Relaxed crystal structures

Ta2SiO7 (Cmmm), relaxed in r2SCAN+rVV10:
{"group": "Cmmm", "cell": {"a": 7.227, "b": 9.749, "c": 3.238}, "sites": [["Ta", "4e", 0.25, 0.25, 0], ["Si", "2c", 0.5, 0, 0.5], ["O", "2b", 0.5, 0, 0], ["O", "4i", 0, 0.1826, 0], ["O", "8q", 0.1822, 0.3677, 0.5]]}

Ta2SiO7 (C2), relaxed in r2SCAN+rVV10:
{"group": "C2", "cell": {"a": 9.199, "b": 3.87, "c": 6.876, "beta": 102.05}, "sites": [["Ta", "4c", 0.1941, 0, 0.1666], ["Si", "2b", 0, 0.2521, 0.5], ["O", "2a", 0, -0.0292, 0], ["O", "4c", 0.2832, -0.0109, 0.8945], ["O", "4c", 0.1137, 0.0266, 0.3962], ["O", "4c", 0.3959, 0.9706, 0.3251]]}

Ta2SiO7 (P21), relaxed in r2SCAN+rVV10:
{"group": "P2_1", "cell": {"a": 9.882, "b": 4.867, "c": 5.514, "beta": 96.2}, "sites": [["Ta", "2a", 0.1377, 0.2503, 0.1106], ["Ta", "2a", 0.1403, 0.749, 0.6068], ["Si", "2a", 0.4071, -0.0484, 0.9728], ["O", "2a", 0.3092, 0.0674, 0.1678], ["O", "2a", 0.3111, 0.9047, 0.7165], ["O", "2a", 0.1787, 0.4464, 0.8414], ["O", "2a", 0.1876, 0.5442, 0.3453], ["O", "2a", 0.9459, 0.4311, 0.0906], ["O", "2a", 0.9445, 0.5637, 0.5881], ["O", "2a", 0.5253, 0.1672, 0.928]]}

Ta2SiO7 (C2), relaxed in r2SCAN+rVV10:
{"group": "C2", "cell": {"a": 73.628, "b": 4.878, "c": 5.484, "beta": 92.59}, "sites": [["Ta", "4c", 0.0236, 0.2506, 0.0823], ["Ta", "4c", 0.0235, 0.7587, 0.5817], ["Ta", "4c", 0.0607, 0.75, 0.2559], ["Ta", "4c", 0.0605, 0.2581, 0.7556], ["Ta", "4c", 0.1079, 0.7518, 0.4205], ["Ta", "4c", 0.1076, 0.2578, 0.919], ["Ta", "4c", 0.1448, 0.2518, 0.5995], ["Ta", "4c", 0.1447, 0.7506, 0.0956], ["Si", "4c", 0.181, 0.9394, 0.4425], ["Si", "4c", 0.2095, 0.159, 0.1148], ["Si", "4c", 0.2058, 0.625, 0.7794], ["Si", "4c", 0.2381, 0.397, 0.4633], ["O", "2a", 0, 0.1051, 0], ["O", "2b", 0, 0.905, 0.5], ["O", "4c", 0.0184, 0.4473, 0.3563], ["O", "4c", 0.0184, 0.5626, 0.8562], ["O", "4c", 0.0658, 0.947, 0.9815], ["O", "4c", 0.0658, 0.0624, 0.4816], ["O", "4c", 0.0345, 0.9322, 0.2604], ["O", "4c", 0.0345, 0.078, 0.7602], ["O", "4c", 0.0497, 0.4319, 0.0777], ["O", "4c", 0.0497, 0.5777, 0.5773], ["O", "4c", 0.0843, 0.6055, 0.3368], ["O", "4c", 0.0841, 0.4046, 0.8386], ["O", "4c", 0.1025, 0.9461, 0.6953], ["O", "4c", 0.1025, 0.0629, 0.1941], ["O", "4c", 0.1492, 0.4374, 0.3157], ["O", "4c", 0.1508, 0.5588, 0.8189], ["O", "4c", 0.1185, 0.4312, 0.5991], ["O", "4c", 0.1187, 0.5775, 0.0959], ["O", "4c", 0.1337, 0.9283, 0.4154], ["O", "4c", 0.1342, 0.0738, 0.9147], ["O", "4c", 0.1684, 0.096, 0.6333], ["O", "4c", 0.1682, 0.8779, 0.1993], ["O", "4c", 0.1983, 0.1106, 0.3583], ["O", "4c", 0.1892, 0.6742, 0.5819], ["O", "4c", 0.2113, 0.8897, -0.0537], ["O", "4c", 0.1988, 0.3887, 0.9555], ["O", "4c", 0.2291, 0.2771, 0.2095], ["O", "4c", 0.2235, 0.5255, 0.6405], ["O", "4c", 0.2517, 0.6434, 0.3963]]}

Ta2SiO7 (C2/c), relaxed in r2SCAN+rVV10:
{"group": "C2/c", "cell": {"a": 18.333, "b": 4.89, "c": 5.406, "beta": 100.11}, "sites": [["Ta", "8f", 0.174, 0.2437, 0.2825], ["Si", "4e", 0, 0.32, 0.25], ["O", "8f", 0.0747, 0.1318, 0.2864], ["O", "8f", 0.1561, 0.4324, 0.9827], ["O", "8f", 0.2826, 0.4209, 0.3617], ["O", "4b", 0, 0.5, 0]]}

Ta2SiO7 (Cccm), relaxed in r2SCAN+rVV10:
{"group": "Cccm", "cell": {"a": 11.444, "b": 3.888, "c": 12.851}, "sites": [["Ta", "8k", 0.25, 0.25, 0.147], ["Si", "4a", 0, 0, 0.25], ["O", "4e", 0.25, 0.25, 0], ["O", "8k", 0.25, 0.25, 0.3225], ["O", "16m", 0.0848, 0.2256, 0.1739]]}

Ta2SiO7 (P2), relaxed in r2SCAN+rVV10:
{"group": "P2", "cell": {"a": 38.64, "b": 4.883, "c": 5.427, "beta": 87.82}, "sites": [["Ta", "2e", 0.0449, 0.2506, 0.0567], ["Ta", "2e", 0.0449, 0.7606, 0.5561], ["Ta", "2e", 0.116, 0.75, 0.1909], ["Ta", "2e", 0.1157, 0.2601, 0.6907], ["Ta", "2e", 0.2058, 0.7526, 0.3053], ["Ta", "2e", 0.2052, 0.2607, 0.8055], ["Ta", "2e", 0.2765, 0.2527, 0.4475], ["Ta", "2e", 0.2768, 0.7592, 0.9429], ["Si", "2e", 0.3443, 0.9346, 0.2497], ["Si", "2e", 0.391, 0.4384, 0.2462], ["Si", "2e", 0.4333, 0.4302, 0.7438], ["Si", "2e", 0.4788, 0.9313, 0.7534], ["O", "1a", 0, 0.1057, 0], ["O", "1b", 0, 0.9063, 0.5], ["O", "2e", 0.0351, 0.446, 0.3405], ["O", "2e", 0.0352, 0.5658, 0.8403], ["O", "2e", 0.1256, 0.9459, 0.9068], ["O", "2e", 0.1256, 0.0655, 0.4069], ["O", "2e", 0.0659, 0.9313, 0.2222], ["O", "2e", 0.0659, 0.0808, 0.722], ["O", "2e", 0.0948, 0.4311, 0.0253], ["O", "2e", 0.0949, 0.5804, 0.5249], ["O", "2e", 0.1609, 0.6055, 0.2463], ["O", "2e", 0.1606, 0.4071, 0.7479], ["O", "2e", 0.1956, 0.946, 0.5893], ["O", "2e", 0.1953, 0.0652, 0.0884], ["O", "2e", 0.2866, 0.4507, 0.1641], ["O", "2e", 0.2886, 0.5519, 0.6651], ["O", "2e", 0.2267, 0.4316, 0.473], ["O", "2e", 0.227, 0.5778, 0.971], ["O", "2e", 0.2547, 0.9328, 0.2714], ["O", "2e", 0.2554, 0.0744, 0.7728], ["O", "2e", 0.3191, 0.0588, 0.4691], ["O", "2e", 0.3204, 0.9188, 0.0084], ["O", "2e", 0.3779, 0.1269, 0.2132], ["O", "2e", 0.3578, 0.6308, 0.3067], ["O", "2e", 0.4096, 0.5231, -0.0163], ["O", "2e", 0.4154, 0.4668, 0.4806], ["O", "2e", 0.4682, 0.6121, 0.7402], ["O", "2e", 0.4438, 0.1122, 0.7729], ["O", "1d", 0.5, 0.0122, 0.5], ["O", "1c", 0.5, 0.9859, 0]]}

Ta2SiO7 (C2), relaxed in r2SCAN+rVV10:
{"group": "C2", "cell": {"a": 71.907, "b": 4.857, "c": 5.532, "beta": 92.44}, "sites": [["Ta", "4c", 0.0241, 0.2493, 0.0805], ["Ta", "4c", 0.0241, 0.7564, 0.5806], ["Ta", "4c", 0.062, 0.7493, 0.2523], ["Ta", "4c", 0.062, 0.2563, 0.7524], ["Ta", "4c", 0.1102, 0.7506, 0.411], ["Ta", "4c", 0.1103, 0.2576, 0.9136], ["Ta", "4c", 0.1475, 0.2504, 0.5845], ["Ta", "4c", 0.1485, 0.7537, 0.0846], ["Si", "4c", 0.1922, 0.2746, 0.6117], ["Si", "4c", 0.1934, 0.8013, 0.302], ["Si", "4c", 0.2204, 0.4765, 0.9708], ["Si", "4c", 0.2484, 0.7833, 0.6614], ["O", "2a", 0, 0.1019, 0], ["O", "2b", 0, 0.9037, 0.5], ["O", "4c", 0.0188, 0.4466, 0.3522], ["O", "4c", 0.0188, 0.5591, 0.8522], ["O", "4c", 0.0673, 0.9464, 0.9806], ["O", "4c", 0.0673, 0.0591, 0.4807], ["O", "4c", 0.0353, 0.9313, 0.2593], ["O", "4c", 0.0353, 0.0743, 0.7592], ["O", "4c", 0.0508, 0.4312, 0.0736], ["O", "4c", 0.0508, 0.5744, 0.5737], ["O", "4c", 0.0861, 0.6023, 0.3324], ["O", "4c", 0.0861, 0.403, 0.8331], ["O", "4c", 0.1051, 0.9464, 0.6846], ["O", "4c", 0.1049, 0.0607, 0.1855], ["O", "4c", 0.1528, 0.4368, 0.3055], ["O", "4c", 0.1528, 0.568, 0.8049], ["O", "4c", 0.1211, 0.43, 0.5896], ["O", "4c", 0.1214, 0.5759, 0.0896], ["O", "4c", 0.1371, 0.9266, 0.4055], ["O", "4c", 0.1371, 0.0771, 0.908], ["O", "4c", 0.1722, 0.135, 0.6623], ["O", "4c", 0.1735, 0.8602, 0.1578], ["O", "4c", 0.2013, 0.0924, 0.4033], ["O", "4c", 0.1899, 0.5893, 0.5216], ["O", "4c", 0.2054, 0.2622, 0.853], ["O", "4c", 0.2095, 0.6844, 0.1395], ["O", "4c", 0.2362, 0.3042, 0.1194], ["O", "4c", 0.2295, 0.6564, 0.7608], ["O", "4c", 0.2557, 0.5856, 0.4499]]}

Ta2SiO7 (P21), relaxed in r2SCAN+rVV10:
{"group": "P2_1", "cell": {"a": 9.037, "b": 4.915, "c": 5.566, "beta": 96.5}, "sites": [["Ta", "2a", 0.1467, 0.25, 0.1021], ["Ta", "2a", 0.1494, 0.7477, 0.5975], ["Si", "2a", 0.4985, 0.3233, 0.144], ["O", "2a", 0.3494, 0.1748, 0.2212], ["O", "2a", 0.3536, 0.8399, 0.6632], ["O", "2a", 0.1851, 0.4319, 0.8263], ["O", "2a", 0.1738, 0.5696, 0.3188], ["O", "2a", 0.9292, 0.4197, 0.0804], ["O", "2a", 0.9332, 0.5762, 0.5832], ["O", "2a", 0.5422, 0.1367, 0.9226]]}

Ta2SiO7 (P2/c), relaxed in r2SCAN+rVV10:
{"group": "P2/c", "cell": {"a": 6.846, "b": 3.873, "c": 9.171, "beta": 101.94}, "sites": [["Ta", "4g", 0.1674, 0.7413, 0.4445], ["Si", "2f", 0.5, 0.0079, 0.25], ["O", "2e", 0, 0.7656, 0.25], ["O", "4g", 0.8936, 0.7476, 0.5331], ["O", "4g", 0.3982, 0.778, 0.3644], ["O", "4g", 0.3242, 0.77, 0.6477]]}

Ta2SiO7 (P-1), relaxed in r2SCAN+rVV10:
{"group": "P-1", "cell": {"a": 5.237, "b": 7.624, "c": 13.819, "alpha": 100.85, "beta": 97.42, "gamma": 108.68}, "sites": [["Ta", "2i", 0.0904, 0.3689, 0.1497], ["Ta", "2i", 0.137, 0.9935, 0.714], ["Ta", "2i", 0.2725, 0.3062, 0.9242], ["Ta", "2i", 0.3687, 0.9903, 0.1039], ["Si", "2i", 0.4532, 0.3673, 0.6295], ["Si", "2i", 0.4762, 0.7388, 0.5822], ["O", "2i", 0.0445, 0.8943, 0.1808], ["O", "2i", 0.0496, 0.7937, 0.004], ["O", "2i", 0.1287, 0.4801, 0.8736], ["O", "2i", 0.1993, 0.1782, 0.3666], ["O", "2i", 0.1987, 0.8307, 0.8158], ["O", "2i", 0.2013, 0.2062, 0.6553], ["O", "2i", 0.2902, 0.5362, 0.2755], ["O", "2i", 0.3256, 0.2171, 0.1663], ["O", "2i", 0.3379, 0.5268, 0.5984], ["O", "2i", 0.3568, 0.4883, 0.063], ["O", "2i", 0.3458, 0.8842, 0.6367], ["O", "2i", 0.4137, 0.1258, 0.9919], ["O", "2i", 0.439, 0.7305, 0.4636], ["O", "2i", 0.4686, 0.1724, 0.8254]]}
